Relaxed structures: Pm-3m KMgF3(100) on P63/mmc CuAlO2(10-10)

4 cells of KMgF3(100) on 2 of CuAlO2(10-10), with [011] along [1-210]; the film is strained by +1.5% and +1.1% in the plane and −0.5% along its normal. The learned potential PET-MAD placed the film on the substrate, for up to three pairs of terminations. DFT then relaxed up to 6 Å on each side of the interface, with the rest of the substrate held and the rest of the film rigid, and the same atoms of each slab alone.

The interface (32 Al, 32 Cu, 60 F, 20 K, 20 Mg and 64 O atoms), relaxed in r2SCAN+rVV10:
228
Lattice="5.667 0 0 0 11.297 0 0 0 51.84" pbc="T T F"
O 0 0.961 6.738
O 2.833 0.961 6.738
Cu 0 2.819 6.709
Cu 2.834 2.819 6.709
O 2.831 4.678 6.74
O 5.665 4.678 6.74
Al 1.416 0.203 7.557
Al 4.25 0.203 7.557
Al 1.415 5.437 7.556
Al 4.249 5.437 7.556
O 2.831 6.596 8.266
O 5.665 6.596 8.266
O 2.833 10.343 8.268
O 5.666 10.343 8.268
Cu 2.831 8.469 8.366
Cu 5.665 8.469 8.366
O 1.417 0.965 9.244
O 4.251 0.965 9.244
Cu 1.416 2.822 9.242
Cu 4.249 2.822 9.242
O 1.416 4.679 9.245
O 4.249 4.679 9.245
Al 2.833 5.67 10.002
Al 5.666 5.67 10.002
Al 0 11.273 10.003
Al 2.833 11.273 10.003
O 1.416 6.624 10.816
O 4.25 6.624 10.816
Cu 1.418 8.472 10.807
Cu 4.251 8.472 10.807
O 1.417 10.319 10.817
O 4.251 10.319 10.817
O 0 0.956 11.648
O 2.834 0.956 11.648
Cu 0.001 2.824 11.645
Cu 2.834 2.824 11.645
O 2.833 4.691 11.648
O 5.666 4.691 11.648
Al 1.417 0 12.465
Al 4.25 0 12.465
Al 1.417 5.649 12.465
Al 4.25 5.649 12.465
O 0 6.611 13.283
O 2.834 6.611 13.283
Cu 0 8.473 13.283
Cu 2.834 8.473 13.283
O 0 10.334 13.283
O 2.834 10.334 13.283
O 1.417 0.963 14.101
O 4.25 0.963 14.101
Cu 1.417 2.824 14.101
Cu 4.25 2.824 14.101
O 1.417 4.686 14.101
O 4.25 4.686 14.101
Al 0 0 14.919
Al 2.834 0 14.919
Al 0 5.649 14.919
Al 2.834 5.649 14.919
O 1.417 6.611 15.737
O 4.25 6.611 15.737
Cu 1.417 8.473 15.737
Cu 4.25 8.473 15.737
O 1.417 10.334 15.737
O 4.25 10.334 15.737
O 0 0.963 16.555
O 2.834 0.963 16.555
Cu 0 2.824 16.555
Cu 2.834 2.824 16.555
O 0 4.686 16.555
O 2.834 4.686 16.555
Al 1.417 0 17.373
Al 4.25 0 17.373
Al 1.417 5.649 17.373
Al 4.25 5.649 17.373
O 0 6.611 18.191
O 2.834 6.611 18.191
Cu 0 8.473 18.191
Cu 2.834 8.473 18.191
O 0 10.334 18.191
O 2.834 10.334 18.191
O 1.417 0.963 19.009
O 4.25 0.963 19.009
Cu 1.417 2.824 19.009
Cu 4.25 2.824 19.009
O 1.417 4.686 19.009
O 4.25 4.686 19.009
Al 0 0 19.827
Al 2.834 0 19.827
Al 0 5.649 19.827
Al 2.834 5.649 19.827
O 1.417 6.604 20.645
O 4.251 6.612 20.642
Cu 1.417 8.476 20.643
Cu 4.251 8.48 20.64
O 1.417 10.336 20.641
O 4.251 10.338 20.643
O 0.001 0.97 21.477
O 2.833 0.969 21.477
Cu 0 2.813 21.466
Cu 2.835 2.813 21.465
O 2.841 4.67 21.462
O 5.66 4.67 21.462
Al 1.417 0.008 22.32
Al 4.251 0.003 22.317
Al 1.417 5.608 22.262
Al 4.251 5.635 22.257
Cu 0.025 8.482 23.035
Cu 2.81 8.482 23.035
O 0.008 6.601 23.057
O 2.827 6.602 23.057
O 0.007 10.34 23.074
O 2.828 10.34 23.073
Cu 1.417 2.78 23.899
Cu 4.251 2.81 23.858
O 1.417 4.64 23.926
O 1.418 0.932 24.029
O 4.251 0.974 23.997
O 4.251 4.672 23.987
Al 2.846 5.738 24.681
Al 5.656 5.738 24.682
Al 2.846 11.202 24.83
Al 5.656 11.202 24.831
Cu 4.251 8.438 25.185
Cu 1.418 8.268 25.346
O 4.251 10.229 25.414
O 4.251 6.589 25.526
O 1.418 10.176 25.476
O 1.418 6.355 25.617
F 2.879 0.892 26.476
F 5.622 0.892 26.476
Mg 4.252 2.264 27.012
F 0 3.628 26.995
F 2.834 3.625 26.999
Mg 1.419 10.082 27.4
Mg 1.418 4.976 27.457
Mg 4.252 7.412 27.598
F 2.862 8.884 27.658
F 5.641 8.885 27.659
F 2.845 6.155 27.922
F 5.66 6.156 27.922
F 4.253 1.934 29.031
K 1.42 1.986 29.1
F 1.419 10.643 29.246
K 4.253 10.374 29.336
F 1.417 4.516 29.4
K 4.252 4.697 29.436
K 1.42 7.564 29.524
F 4.252 7.665 29.531
F 2.849 0.539 31.266
F 5.658 0.539 31.266
Mg 4.253 1.924 31.298
F 2.848 3.299 31.333
F 5.657 3.3 31.334
Mg 1.419 4.715 31.342
Mg 1.42 10.452 31.319
F 0.008 6.142 31.384
F 2.831 6.142 31.384
Mg 4.253 7.583 31.393
F 0.017 9.044 31.363
F 2.822 9.044 31.364
K 1.42 1.933 33.313
F 4.253 1.933 33.313
F 1.42 4.757 33.313
K 4.253 4.757 33.313
K 1.42 7.581 33.313
F 4.253 7.581 33.313
F 1.42 10.406 33.313
K 4.253 10.406 33.313
F 0.003 0.521 35.278
F 2.837 0.521 35.278
Mg 4.253 1.933 35.278
F 0.003 3.345 35.278
F 2.837 3.345 35.278
Mg 1.42 4.757 35.278
F 0.003 6.169 35.278
F 2.837 6.169 35.278
Mg 4.253 7.581 35.278
F 0.003 8.994 35.278
F 2.837 8.994 35.278
Mg 1.42 10.406 35.278
K 1.42 1.933 37.244
F 4.253 1.933 37.244
F 1.42 4.757 37.244
K 4.253 4.757 37.244
K 1.42 7.581 37.244
F 4.253 7.581 37.244
F 1.42 10.406 37.244
K 4.253 10.406 37.244
F 0.003 0.521 39.209
F 2.837 0.521 39.209
Mg 4.253 1.933 39.209
F 0.003 3.345 39.209
F 2.837 3.345 39.209
Mg 1.42 4.757 39.209
F 0.003 6.169 39.209
F 2.837 6.169 39.209
Mg 4.253 7.581 39.209
F 0.003 8.994 39.209
F 2.837 8.994 39.209
Mg 1.42 10.406 39.209
K 1.417 1.932 41.168
F 4.253 1.934 41.182
F 1.419 4.758 41.182
K 4.251 4.756 41.168
K 1.417 7.58 41.168
F 4.253 7.583 41.182
F 1.419 10.407 41.182
K 4.251 10.404 41.168
F 0.003 0.522 43.145
F 2.837 0.521 43.144
F 0.003 3.345 43.144
F 2.837 3.347 43.145
F 0.003 6.171 43.145
F 2.837 6.17 43.144
F 0.003 8.994 43.144
F 2.837 8.995 43.145
Mg 4.252 1.934 43.163
Mg 1.418 4.758 43.163
Mg 4.252 7.582 43.163
Mg 1.418 10.406 43.163
K 1.421 1.936 45.037
K 4.254 4.76 45.037
K 1.421 7.584 45.037
K 4.254 10.408 45.037
F 4.251 1.935 45.127
F 1.418 4.759 45.127
F 4.251 7.583 45.127
F 1.418 10.408 45.127

The strained slab of Pm-3m KMgF3(100) alone (60 F, 20 K and 20 Mg atoms), relaxed in r2SCAN+rVV10:
100
Lattice="5.667 0 0 0 11.297 0 0 0 32" pbc="T T F"
F 0.003 0.518 7.107
F 2.836 0.519 7.11
F 0.003 3.344 7.11
F 2.837 3.342 7.107
F 0.003 6.166 7.107
F 2.836 6.168 7.11
F 0.003 8.992 7.11
F 2.837 8.99 7.107
Mg 4.255 1.931 7.215
Mg 1.421 4.755 7.215
Mg 4.255 7.579 7.215
Mg 1.421 10.403 7.215
K 1.422 1.931 9.083
F 4.254 1.93 9.143
F 1.421 4.755 9.143
K 4.255 4.756 9.083
K 1.422 7.58 9.083
F 4.254 7.579 9.143
F 1.421 10.403 9.143
K 4.255 10.404 9.083
F 0.004 0.516 11.103
F 2.838 0.517 11.104
Mg 4.256 1.929 11.111
F 0.005 3.341 11.104
F 2.838 3.341 11.103
Mg 1.422 4.753 11.111
F 0.004 6.165 11.103
F 2.838 6.166 11.104
Mg 4.256 7.578 11.111
F 0.005 8.99 11.104
F 2.838 8.989 11.103
Mg 1.422 10.402 11.111
K 1.422 1.929 13.078
F 4.255 1.929 13.078
F 1.422 4.754 13.078
K 4.255 4.754 13.078
K 1.422 7.578 13.078
F 4.255 7.578 13.078
F 1.422 10.402 13.078
K 4.255 10.402 13.078
F 0.005 0.517 15.044
F 2.838 0.517 15.044
Mg 4.255 1.929 15.044
F 0.005 3.341 15.044
F 2.838 3.341 15.044
Mg 1.422 4.754 15.044
F 0.005 6.166 15.044
F 2.838 6.166 15.044
Mg 4.255 7.578 15.044
F 0.005 8.99 15.044
F 2.838 8.99 15.044
Mg 1.422 10.402 15.044
K 1.422 1.929 17.009
F 4.255 1.929 17.009
F 1.422 4.754 17.009
K 4.255 4.754 17.009
K 1.422 7.578 17.009
F 4.255 7.578 17.009
F 1.422 10.402 17.009
K 4.255 10.402 17.009
F 0.005 0.517 18.975
F 2.838 0.517 18.975
Mg 4.255 1.929 18.975
F 0.005 3.341 18.975
F 2.838 3.341 18.975
Mg 1.422 4.754 18.975
F 0.005 6.166 18.975
F 2.838 6.166 18.975
Mg 4.255 7.578 18.975
F 0.005 8.99 18.975
F 2.838 8.99 18.975
Mg 1.422 10.402 18.975
K 1.419 1.928 20.933
F 4.255 1.931 20.948
F 1.421 4.755 20.948
K 4.253 4.752 20.933
K 1.419 7.576 20.933
F 4.255 7.579 20.948
F 1.421 10.403 20.948
K 4.253 10.401 20.933
F 0.005 0.519 22.91
F 2.839 0.518 22.91
Mg 4.254 1.93 22.928
F 0.005 3.342 22.91
F 2.839 3.343 22.91
Mg 1.42 4.754 22.928
F 0.005 6.167 22.91
F 2.839 6.166 22.91
Mg 4.254 7.579 22.928
F 0.005 8.99 22.91
F 2.839 8.992 22.91
Mg 1.42 10.403 22.928
K 1.423 1.932 24.803
K 4.256 4.756 24.803
K 1.423 7.581 24.803
K 4.256 10.405 24.803
F 4.253 1.931 24.893
F 1.42 4.756 24.893
F 4.253 7.58 24.893
F 1.42 10.404 24.893

The interface (32 Al, 32 Cu, 60 F, 20 K, 20 Mg and 64 O atoms), relaxed in r2SCAN+rVV10:
228
Lattice="5.667 0 0 0 11.297 0 0 0 53.76" pbc="T T F"
O 0 0.961 7.309
O 2.833 0.961 7.309
Cu 0 2.819 7.28
Cu 2.834 2.819 7.28
O 2.831 4.678 7.311
O 5.665 4.678 7.311
Al 1.416 0.203 8.128
Al 4.25 0.203 8.128
Al 1.415 5.437 8.127
Al 4.249 5.437 8.127
O 2.831 6.596 8.837
O 5.665 6.596 8.837
O 2.833 10.343 8.839
O 5.666 10.343 8.839
Cu 2.831 8.469 8.937
Cu 5.665 8.469 8.937
O 1.417 0.965 9.815
O 4.251 0.965 9.815
Cu 1.416 2.822 9.813
Cu 4.249 2.822 9.813
O 1.416 4.679 9.816
O 4.249 4.679 9.816
Al 2.833 5.67 10.573
Al 5.666 5.67 10.573
Al 0 11.273 10.574
Al 2.833 11.273 10.574
O 1.416 6.624 11.386
O 4.25 6.624 11.386
Cu 1.418 8.472 11.378
Cu 4.251 8.472 11.378
O 1.417 10.319 11.388
O 4.251 10.319 11.388
O 0 0.956 12.219
O 2.834 0.956 12.219
Cu 0.001 2.824 12.216
Cu 2.834 2.824 12.216
O 2.833 4.691 12.219
O 5.666 4.691 12.219
Al 1.417 0 13.036
Al 4.25 0 13.036
Al 1.417 5.649 13.036
Al 4.25 5.649 13.036
O 0 6.611 13.854
O 2.834 6.611 13.854
Cu 0 8.473 13.854
Cu 2.834 8.473 13.854
O 0 10.334 13.854
O 2.834 10.334 13.854
O 1.417 0.963 14.672
O 4.25 0.963 14.672
Cu 1.417 2.824 14.672
Cu 4.25 2.824 14.672
O 1.417 4.686 14.672
O 4.25 4.686 14.672
Al 0 0 15.49
Al 2.834 0 15.49
Al 0 5.649 15.49
Al 2.834 5.649 15.49
O 1.417 6.611 16.308
O 4.25 6.611 16.308
Cu 1.417 8.473 16.308
Cu 4.25 8.473 16.308
O 1.417 10.334 16.308
O 4.25 10.334 16.308
O 0 0.963 17.126
O 2.834 0.963 17.126
Cu 0 2.824 17.126
Cu 2.834 2.824 17.126
O 0 4.686 17.126
O 2.834 4.686 17.126
Al 1.417 0 17.944
Al 4.25 0 17.944
Al 1.417 5.649 17.944
Al 4.25 5.649 17.944
O 0 6.611 18.762
O 2.834 6.611 18.762
Cu 0 8.473 18.762
Cu 2.834 8.473 18.762
O 0 10.334 18.762
O 2.834 10.334 18.762
O 1.417 0.963 19.58
O 4.25 0.963 19.58
Cu 1.417 2.824 19.58
Cu 4.25 2.824 19.58
O 1.417 4.686 19.58
O 4.25 4.686 19.58
Al 0 0 20.398
Al 2.834 0 20.398
Al 0 5.649 20.398
Al 2.834 5.649 20.398
O 1.419 6.604 21.216
O 4.25 6.604 21.218
Cu 1.42 8.474 21.221
Cu 4.249 8.473 21.221
O 1.419 10.343 21.219
O 4.249 10.343 21.219
O 0.001 0.979 22.048
O 2.836 0.978 22.048
Cu 0.001 2.825 22.048
O 0.001 4.672 22.049
O 2.836 4.673 22.049
Cu 2.835 2.826 22.05
Al 1.423 0.03 22.859
Al 4.248 0.027 22.861
Al 1.423 5.624 22.858
Al 4.248 5.625 22.86
O 0.005 6.616 23.606
O 2.834 6.616 23.632
Cu 0.008 8.474 23.613
Cu 2.832 8.477 23.639
O 0.005 10.333 23.608
O 2.834 10.337 23.637
Cu 1.419 2.828 24.489
Cu 4.248 2.827 24.488
O 1.42 0.958 24.588
O 4.253 0.958 24.594
O 1.422 4.699 24.59
O 4.251 4.697 24.593
Al 0.007 5.846 25.267
Al 2.837 5.867 25.325
Al 0.005 11.098 25.269
Al 2.837 11.098 25.328
Cu 4.314 8.476 26.04
O 1.4 6.608 26.13
O 4.279 6.625 26.098
O 4.274 10.329 26.107
O 1.404 10.356 26.139
Cu 1.344 8.481 26.168
F 0.264 2.993 28.634
F 0.282 8.602 28.629
K 0.262 0.101 28.726
F 3.069 0.253 28.651
F 3.063 5.698 28.677
K 0.256 5.838 28.731
K 3.091 2.983 28.765
K 3.092 8.637 28.822
Mg 3.09 0.173 30.607
F 4.514 1.567 30.646
Mg 0.258 2.977 30.609
Mg 3.088 5.781 30.619
F 1.679 7.214 30.647
F 4.505 7.214 30.631
Mg 0.261 8.62 30.613
F 1.677 10.038 30.63
F 4.509 10.038 30.616
F 1.668 1.568 30.657
F 1.668 4.38 30.674
F 4.511 4.382 30.661
F 3.095 0.144 32.596
K 0.259 0.159 32.607
F 0.254 2.97 32.605
K 3.092 2.975 32.614
K 0.258 5.792 32.609
F 3.095 5.807 32.603
F 0.255 8.629 32.596
K 3.093 8.625 32.615
Mg 3.092 0.151 34.572
F 1.675 1.563 34.572
F 4.509 1.563 34.572
Mg 0.258 2.975 34.572
F 1.675 4.388 34.572
F 4.509 4.388 34.572
Mg 3.092 5.8 34.572
F 1.675 7.212 34.572
F 4.509 7.212 34.572
Mg 0.258 8.624 34.572
F 1.675 10.036 34.572
F 4.509 10.036 34.572
K 0.258 0.151 36.538
F 3.092 0.151 36.538
F 0.258 2.975 36.538
K 3.092 2.975 36.538
K 0.258 5.8 36.538
F 3.092 5.8 36.538
F 0.258 8.624 36.538
K 3.092 8.624 36.538
Mg 3.092 0.151 38.504
F 1.675 1.563 38.504
F 4.509 1.563 38.504
Mg 0.258 2.975 38.504
F 1.675 4.388 38.504
F 4.509 4.388 38.504
Mg 3.092 5.8 38.504
F 1.675 7.212 38.504
F 4.509 7.212 38.504
Mg 0.258 8.624 38.504
F 1.675 10.036 38.504
F 4.509 10.036 38.504
K 0.258 0.151 40.469
F 3.092 0.151 40.469
F 0.258 2.975 40.469
K 3.092 2.975 40.469
K 0.258 5.8 40.469
F 3.092 5.8 40.469
F 0.258 8.624 40.469
K 3.092 8.624 40.469
Mg 3.095 0.151 42.436
F 1.674 1.561 42.445
F 4.508 1.564 42.443
Mg 0.261 2.976 42.436
F 1.674 4.388 42.443
F 4.507 4.385 42.445
Mg 3.095 5.8 42.436
F 1.674 7.209 42.445
F 4.508 7.213 42.443
Mg 0.261 8.624 42.436
F 1.674 10.037 42.443
F 4.507 10.034 42.445
F 3.092 0.152 44.404
F 0.258 2.977 44.404
F 3.092 5.801 44.404
F 0.258 8.625 44.404
K 0.257 0.151 44.46
K 3.09 2.976 44.46
K 0.257 5.8 44.46
K 3.09 8.624 44.46
Mg 3.091 0.152 46.333
Mg 0.257 2.976 46.333
Mg 3.091 5.801 46.333
Mg 0.257 8.625 46.333
F 1.671 1.562 46.439
F 4.506 1.566 46.439
F 1.673 4.39 46.439
F 4.505 4.386 46.439
F 1.671 7.21 46.439
F 4.506 7.214 46.439
F 1.673 10.038 46.439
F 4.505 10.034 46.439

The strained slab of Pm-3m KMgF3(100) alone (60 F, 20 K and 20 Mg atoms), relaxed in r2SCAN+rVV10:
100
Lattice="5.667 0 0 0 11.297 0 0 0 32" pbc="T T F"
F 3.1 0.156 7.109
F 0.266 2.98 7.109
F 3.1 5.804 7.109
F 0.266 8.629 7.109
K 0.268 0.156 7.199
K 3.101 2.981 7.199
K 0.268 5.805 7.199
K 3.101 8.629 7.199
Mg 3.101 0.156 9.068
F 1.684 1.567 9.094
F 4.517 1.567 9.094
Mg 0.267 2.98 9.068
F 1.684 4.392 9.094
F 4.517 4.392 9.094
Mg 3.101 5.804 9.068
F 1.684 7.216 9.094
F 4.517 7.216 9.094
Mg 0.267 8.628 9.068
F 1.684 10.04 9.094
F 4.517 10.04 9.094
K 0.268 0.156 11.067
F 3.101 0.155 11.053
F 0.267 2.98 11.053
K 3.101 2.98 11.067
K 0.268 5.804 11.067
F 3.101 5.804 11.053
F 0.267 8.628 11.053
K 3.101 8.628 11.067
Mg 3.101 0.155 13.026
F 1.684 1.567 13.026
F 4.518 1.567 13.026
Mg 0.268 2.979 13.026
F 1.684 4.391 13.026
F 4.518 4.391 13.026
Mg 3.101 5.803 13.026
F 1.684 7.216 13.026
F 4.518 7.216 13.026
Mg 0.268 8.628 13.026
F 1.684 10.04 13.026
F 4.518 10.04 13.026
K 0.268 0.155 14.992
F 3.101 0.155 14.992
F 0.268 2.979 14.992
K 3.101 2.979 14.992
K 0.268 5.803 14.992
F 3.101 5.803 14.992
F 0.268 8.628 14.992
K 3.101 8.628 14.992
Mg 3.101 0.155 16.957
F 1.684 1.567 16.957
F 4.518 1.567 16.957
Mg 0.268 2.979 16.957
F 1.684 4.391 16.957
F 4.518 4.391 16.957
Mg 3.101 5.803 16.957
F 1.684 7.216 16.957
F 4.518 7.216 16.957
Mg 0.268 8.628 16.957
F 1.684 10.04 16.957
F 4.518 10.04 16.957
K 0.268 0.155 18.923
F 3.101 0.155 18.923
F 0.268 2.979 18.923
K 3.101 2.979 18.923
K 0.268 5.803 18.923
F 3.101 5.803 18.923
F 0.268 8.628 18.923
K 3.101 8.628 18.923
Mg 3.104 0.155 20.889
F 1.683 1.565 20.899
F 4.517 1.568 20.897
Mg 0.271 2.98 20.889
F 1.683 4.392 20.897
F 4.516 4.389 20.899
Mg 3.104 5.804 20.889
F 1.683 7.213 20.899
F 4.517 7.216 20.897
Mg 0.271 8.628 20.889
F 1.683 10.041 20.897
F 4.516 10.037 20.899
K 0.266 0.155 22.914
F 3.101 0.156 22.857
F 0.268 2.981 22.857
K 3.099 2.979 22.914
K 0.266 5.804 22.914
F 3.101 5.805 22.857
F 0.268 8.629 22.857
K 3.099 8.628 22.914
Mg 3.1 0.156 24.787
Mg 0.266 2.98 24.787
Mg 3.1 5.804 24.787
Mg 0.266 8.629 24.787
F 1.68 1.566 24.893
F 4.515 1.569 24.892
F 1.682 4.394 24.892
F 4.514 4.39 24.893
F 1.68 7.214 24.893
F 4.515 7.218 24.892
F 1.682 10.042 24.892
F 4.514 10.038 24.893
